Relaxed structures from a DFT study of the etch step *TaOF2 + *F → TaOF3(g) (the Ta is an adatom, and takes F from the terrace) on Ta(110) with 0.8 F per nm² on its terrace

They can include metastable forms and reference structures, such as a clean host or a free molecule. Learned potentials proposed many of the starting structures, and made any amorphous part.

A slab (3 F, 1 O and 65 Ta atoms), relaxed in r2SCAN+rVV10 with the first 32 atoms held:
69
Lattice="11.4097 0 0 -3.8032 10.7572 0 0 0 22.5" pbc="T T F"
Ta 0.951 1.345 6
Ta 3.803 1.345 6
Ta 6.656 1.345 6
Ta 9.508 1.345 6
Ta 0 4.034 6
Ta 2.852 4.034 6
Ta 5.705 4.034 6
Ta 8.557 4.034 6
Ta -0.951 6.723 6
Ta 1.902 6.723 6
Ta 4.754 6.723 6
Ta 7.606 6.723 6
Ta -1.902 9.412 6
Ta 0.951 9.412 6
Ta 3.803 9.412 6
Ta 6.656 9.412 6
Ta 0 0 8.329
Ta 2.852 0 8.329
Ta 5.705 0 8.329
Ta 8.557 0 8.329
Ta -0.951 2.689 8.329
Ta 1.902 2.689 8.329
Ta 4.754 2.689 8.329
Ta 7.606 2.689 8.329
Ta -1.902 5.379 8.329
Ta 0.951 5.379 8.329
Ta 3.803 5.379 8.329
Ta 6.656 5.379 8.329
Ta -2.852 8.068 8.329
Ta 0 8.068 8.329
Ta 2.852 8.068 8.329
Ta 5.705 8.068 8.329
Ta 3.764 1.333 10.612
Ta 9.512 1.345 10.644
Ta 0.947 1.353 10.635
Ta 5.684 4.027 10.643
Ta 8.572 4.035 10.637
Ta 7.627 6.756 10.591
Ta -1.904 9.416 10.638
Ta 0.961 9.413 10.649
Ta 3.807 9.411 10.645
Ta 6.654 9.416 10.647
Ta 6.644 1.345 10.682
Ta -0.008 4.039 10.65
Ta 2.837 4.042 10.693
Ta -0.95 6.724 10.654
Ta 1.887 6.732 10.661
Ta 4.746 6.704 10.688
Ta 4.657 2.625 12.841
Ta 6.735 5.463 12.805
Ta 2.836 0.019 12.903
Ta 10.46 2.644 12.869
Ta 9.506 5.353 12.921
Ta 0.806 5.484 12.888
Ta -0.047 8.123 12.901
Ta 2.808 8.11 12.863
Ta 5.686 8.064 12.894
Ta 8.534 8.087 12.9
Ta 1.938 10.695 12.931
Ta 4.834 10.713 12.868
Ta -3.741 10.752 12.879
Ta 1.871 2.709 12.955
Ta 7.62 2.703 12.956
Ta 3.797 5.346 13.19
F 2.004 4.399 14.311
O 6.167 2.431 14.409
Ta 5.841 4.232 15.016
F 4.174 5.31 15.302
F 6.621 4.728 16.657

A slab (3 F, 1 O and 65 Ta atoms), relaxed in r2SCAN+rVV10 with the first 32 atoms held:
69
Lattice="11.4097 0 0 -3.8032 10.7572 0 0 0 22.5" pbc="T T F"
Ta 0.951 1.345 6
Ta 3.803 1.345 6
Ta 6.656 1.345 6
Ta 9.508 1.345 6
Ta 0 4.034 6
Ta 2.852 4.034 6
Ta 5.705 4.034 6
Ta 8.557 4.034 6
Ta -0.951 6.723 6
Ta 1.902 6.723 6
Ta 4.754 6.723 6
Ta 7.606 6.723 6
Ta -1.902 9.412 6
Ta 0.951 9.412 6
Ta 3.803 9.412 6
Ta 6.656 9.412 6
Ta 0 0 8.329
Ta 2.852 0 8.329
Ta 5.705 0 8.329
Ta 8.557 0 8.329
Ta -0.951 2.689 8.329
Ta 1.902 2.689 8.329
Ta 4.754 2.689 8.329
Ta 7.606 2.689 8.329
Ta -1.902 5.379 8.329
Ta 0.951 5.379 8.329
Ta 3.803 5.379 8.329
Ta 6.656 5.379 8.329
Ta -2.852 8.068 8.329
Ta 0 8.068 8.329
Ta 2.852 8.068 8.329
Ta 5.705 8.068 8.329
Ta 0.94 1.342 10.624
Ta 3.758 1.323 10.586
Ta 9.51 1.351 10.644
Ta -0.007 4.033 10.637
Ta 5.708 4.048 10.637
Ta 8.569 4.041 10.643
Ta -1.903 9.398 10.637
Ta 6.638 9.42 10.643
Ta 6.636 1.35 10.663
Ta 2.837 4.048 10.662
Ta -0.942 6.726 10.657
Ta 1.904 6.735 10.655
Ta 4.736 6.718 10.689
Ta 7.61 6.733 10.654
Ta 0.963 9.425 10.67
Ta 3.795 9.421 10.651
Ta 4.551 2.656 12.75
Ta 0.007 0.013 12.861
Ta -0.916 2.639 12.903
Ta 1.818 2.709 12.887
Ta 7.596 2.698 12.938
Ta -1.829 5.294 12.882
Ta 0.936 5.405 12.873
Ta -2.82 8.068 12.939
Ta -0.015 8.097 12.901
Ta 2.791 8.136 12.909
Ta 5.587 8.154 12.876
Ta -0.974 10.73 12.879
Ta 4.78 10.747 12.869
Ta 5.704 0.113 13.017
Ta 6.739 5.413 12.974
Ta 3.752 5.351 13.184
O 6.071 2.107 14.254
F 6.99 7.247 14.261
Ta 5.65 3.906 14.972
F 4.125 5.224 15.256
F 6.196 4.141 16.764

A slab (3 F, 1 O and 65 Ta atoms), relaxed in r2SCAN+rVV10 with the first 32 atoms held:
69
Lattice="11.4097 0 0 -3.8032 10.7572 0 0 0 22.5" pbc="T T F"
Ta 0.951 1.345 6
Ta 3.803 1.345 6
Ta 6.656 1.345 6
Ta 9.508 1.345 6
Ta 0 4.034 6
Ta 2.852 4.034 6
Ta 5.705 4.034 6
Ta 8.557 4.034 6
Ta -0.951 6.723 6
Ta 1.902 6.723 6
Ta 4.754 6.723 6
Ta 7.606 6.723 6
Ta -1.902 9.412 6
Ta 0.951 9.412 6
Ta 3.803 9.412 6
Ta 6.656 9.412 6
Ta 0 0 8.329
Ta 2.852 0 8.329
Ta 5.705 0 8.329
Ta 8.557 0 8.329
Ta -0.951 2.689 8.329
Ta 1.902 2.689 8.329
Ta 4.754 2.689 8.329
Ta 7.606 2.689 8.329
Ta -1.902 5.379 8.329
Ta 0.951 5.379 8.329
Ta 3.803 5.379 8.329
Ta 6.656 5.379 8.329
Ta -2.852 8.068 8.329
Ta 0 8.068 8.329
Ta 2.852 8.068 8.329
Ta 5.705 8.068 8.329
Ta 0.941 1.341 10.641
Ta 3.755 1.325 10.587
Ta 9.522 1.346 10.635
Ta 0.001 4.033 10.642
Ta 5.697 4.046 10.632
Ta 8.574 4.041 10.637
Ta 7.615 6.744 10.62
Ta -1.904 9.403 10.637
Ta 6.65 9.402 10.642
Ta 6.646 1.346 10.661
Ta 2.847 4.06 10.686
Ta -0.948 6.717 10.659
Ta 1.892 6.746 10.668
Ta 4.748 6.724 10.697
Ta 0.956 9.426 10.673
Ta 3.793 9.415 10.652
Ta 4.588 2.639 12.765
Ta 4.829 10.735 12.809
Ta 2.809 0.023 12.886
Ta -0.908 2.632 12.897
Ta 1.846 2.734 12.89
Ta 7.606 2.68 12.928
Ta -1.865 5.311 12.916
Ta 0.894 5.427 12.866
Ta 6.74 5.396 12.873
Ta 8.564 8.046 12.915
Ta -0.045 8.12 12.906
Ta 2.725 8.2 12.909
Ta -3.771 10.701 12.884
Ta 5.693 0.074 13.003
Ta 5.706 8.061 12.968
Ta 3.789 5.356 13.192
O 6.117 2.163 14.284
F 4.163 7.4 14.304
Ta 5.723 3.964 14.987
F 4.1 5.083 15.308
F 6.451 4.241 16.701

A molecule (3 F, 1 O and 1 Ta atoms), relaxed in r2SCAN+rVV10:
5
pbc="F F F"
Ta -0.004 0.004 0.004
O 1.033 -0.883 -1.022
F -0.606 -1.158 1.325
F -1.411 0.638 -1.035
F 0.988 1.4 0.728

A slab (3 F, 1 O and 65 Ta atoms), relaxed in r2SCAN+rVV10 with the first 32 atoms held:
69
Lattice="11.4097 0 0 -3.8032 10.7572 0 0 0 22.5" pbc="T T F"
Ta 0.951 1.345 6
Ta 3.803 1.345 6
Ta 6.656 1.345 6
Ta 9.508 1.345 6
Ta 0 4.034 6
Ta 2.852 4.034 6
Ta 5.705 4.034 6
Ta 8.557 4.034 6
Ta -0.951 6.723 6
Ta 1.902 6.723 6
Ta 4.754 6.723 6
Ta 7.606 6.723 6
Ta -1.902 9.412 6
Ta 0.951 9.412 6
Ta 3.803 9.412 6
Ta 6.656 9.412 6
Ta 0 0 8.329
Ta 2.852 0 8.329
Ta 5.705 0 8.329
Ta 8.557 0 8.329
Ta -0.951 2.689 8.329
Ta 1.902 2.689 8.329
Ta 4.754 2.689 8.329
Ta 7.606 2.689 8.329
Ta -1.902 5.379 8.329
Ta 0.951 5.379 8.329
Ta 3.803 5.379 8.329
Ta 6.656 5.379 8.329
Ta -2.852 8.068 8.329
Ta 0 8.068 8.329
Ta 2.852 8.068 8.329
Ta 5.705 8.068 8.329
Ta 0.939 1.346 10.641
Ta 3.802 1.319 10.624
Ta 6.663 1.34 10.65
Ta 2.842 3.982 10.591
Ta 4.758 6.725 10.614
Ta -1.901 9.397 10.646
Ta 6.671 9.448 10.605
Ta 9.503 1.375 10.654
Ta 5.727 4.027 10.676
Ta 8.562 4.047 10.666
Ta 0.003 4.068 10.68
Ta -0.952 6.72 10.651
Ta 1.905 6.711 10.672
Ta 7.605 6.724 10.676
Ta 0.956 9.409 10.672
Ta 3.791 9.416 10.682
Ta 3.912 5.21 12.732
Ta 5.724 8.12 12.81
Ta 2.795 0.025 12.884
Ta 5.648 0.047 12.92
Ta 11.392 0.011 12.902
Ta 8.522 0.053 12.872
Ta 4.81 2.583 12.857
Ta -0.906 2.717 12.899
Ta 1.924 2.659 12.884
Ta 7.659 2.683 12.893
Ta -1.886 5.388 12.903
Ta -0.099 8.088 12.88
Ta 8.536 8.064 12.912
Ta 1.059 5.46 13.002
Ta 2.74 8.086 13.094
Ta 6.611 5.42 13.256
O 2.889 6.2 14.198
Ta 4.631 7.016 15.037
F 3.143 8.384 15.226
F 6.018 5.509 15.281
F 5.474 7.856 16.482

A slab (3 F, 1 O and 65 Ta atoms), relaxed in r2SCAN+rVV10 with the first 32 atoms held:
69
Lattice="11.4097 0 0 -3.8032 10.7572 0 0 0 22.5" pbc="T T F"
Ta 0.951 1.345 6
Ta 3.803 1.345 6
Ta 6.656 1.345 6
Ta 9.508 1.345 6
Ta 0 4.034 6
Ta 2.852 4.034 6
Ta 5.705 4.034 6
Ta 8.557 4.034 6
Ta -0.951 6.723 6
Ta 1.902 6.723 6
Ta 4.754 6.723 6
Ta 7.606 6.723 6
Ta -1.902 9.412 6
Ta 0.951 9.412 6
Ta 3.803 9.412 6
Ta 6.656 9.412 6
Ta 0 0 8.329
Ta 2.852 0 8.329
Ta 5.705 0 8.329
Ta 8.557 0 8.329
Ta -0.951 2.689 8.329
Ta 1.902 2.689 8.329
Ta 4.754 2.689 8.329
Ta 7.606 2.689 8.329
Ta -1.902 5.379 8.329
Ta 0.951 5.379 8.329
Ta 3.803 5.379 8.329
Ta 6.656 5.379 8.329
Ta -2.852 8.068 8.329
Ta 0 8.068 8.329
Ta 2.852 8.068 8.329
Ta 5.705 8.068 8.329
Ta 3.796 1.35 10.65
Ta 9.52 1.344 10.641
Ta 6.657 1.371 10.624
Ta -0.015 3.998 10.605
Ta 8.557 4.05 10.646
Ta 1.898 6.721 10.614
Ta 3.814 9.464 10.591
Ta 0.956 1.316 10.654
Ta 2.864 4.031 10.682
Ta 5.7 4.037 10.671
Ta -0.949 6.722 10.676
Ta 4.751 6.735 10.671
Ta 7.607 6.727 10.651
Ta -1.907 9.4 10.667
Ta 0.929 9.42 10.676
Ta 6.653 9.378 10.681
Ta 2.743 8.236 12.731
Ta 0.931 5.326 12.81
Ta 2.8 0.007 12.894
Ta 8.535 0.029 12.883
Ta 5.649 0.105 12.856
Ta 1.938 2.638 12.873
Ta 4.812 2.642 12.92
Ta -0.932 2.68 12.904
Ta 7.667 2.664 12.883
Ta -1.881 5.382 12.912
Ta 6.754 5.358 12.878
Ta 8.541 8.059 12.903
Ta 7.562 10.731 12.898
Ta 5.597 7.985 13
Ta 3.914 5.36 13.095
Ta 0.044 8.027 13.257
O 3.765 7.247 14.197
Ta 2.023 6.428 15.037
F 3.513 5.062 15.226
F 0.636 7.936 15.282
F 1.18 5.586 16.481

A slab (3 F, 1 O and 65 Ta atoms), relaxed in r2SCAN+rVV10 with the first 32 atoms held:
69
Lattice="11.4097 0 0 -3.8032 10.7572 0 0 0 22.5" pbc="T T F"
Ta 0.951 1.345 6
Ta 3.803 1.345 6
Ta 6.656 1.345 6
Ta 9.508 1.345 6
Ta 0 4.034 6
Ta 2.852 4.034 6
Ta 5.705 4.034 6
Ta 8.557 4.034 6
Ta -0.951 6.723 6
Ta 1.902 6.723 6
Ta 4.754 6.723 6
Ta 7.606 6.723 6
Ta -1.902 9.412 6
Ta 0.951 9.412 6
Ta 3.803 9.412 6
Ta 6.656 9.412 6
Ta 0 0 8.329
Ta 2.852 0 8.329
Ta 5.705 0 8.329
Ta 8.557 0 8.329
Ta -0.951 2.689 8.329
Ta 1.902 2.689 8.329
Ta 4.754 2.689 8.329
Ta 7.606 2.689 8.329
Ta -1.902 5.379 8.329
Ta 0.951 5.379 8.329
Ta 3.803 5.379 8.329
Ta 6.656 5.379 8.329
Ta -2.852 8.068 8.329
Ta 0 8.068 8.329
Ta 2.852 8.068 8.329
Ta 5.705 8.068 8.329
Ta 0.944 1.326 10.648
Ta 9.511 1.335 10.631
Ta 3.793 1.361 10.648
Ta 6.645 1.358 10.634
Ta 0.008 4.024 10.648
Ta 2.85 4.039 10.646
Ta 8.557 4.039 10.641
Ta 1.881 6.718 10.63
Ta 0.937 9.436 10.646
Ta 3.803 9.458 10.584
Ta 5.703 4.039 10.651
Ta -0.942 6.734 10.697
Ta 4.744 6.743 10.658
Ta 7.616 6.725 10.656
Ta -1.905 9.402 10.66
Ta 6.647 9.391 10.669
Ta 2.789 8.25 12.777
Ta 2.804 0.023 12.885
Ta 8.545 0.018 12.88
Ta 5.641 0.084 12.898
Ta -0.937 2.658 12.869
Ta 1.931 2.684 12.853
Ta 4.795 2.704 12.902
Ta 7.624 2.667 12.886
Ta 6.737 5.34 12.864
Ta 9.486 5.382 12.861
Ta 8.525 8.085 12.904
Ta 7.554 10.732 12.896
Ta 0.985 5.299 13.007
Ta 3.798 5.448 12.954
Ta 5.61 8.042 13.02
Ta 0.045 8.181 13.18
O 4.006 7.124 14.216
Ta 2.193 6.969 15.099
F 0.818 5.497 15.15
F 0.345 7.88 15.245
F 2.966 7.525 16.726
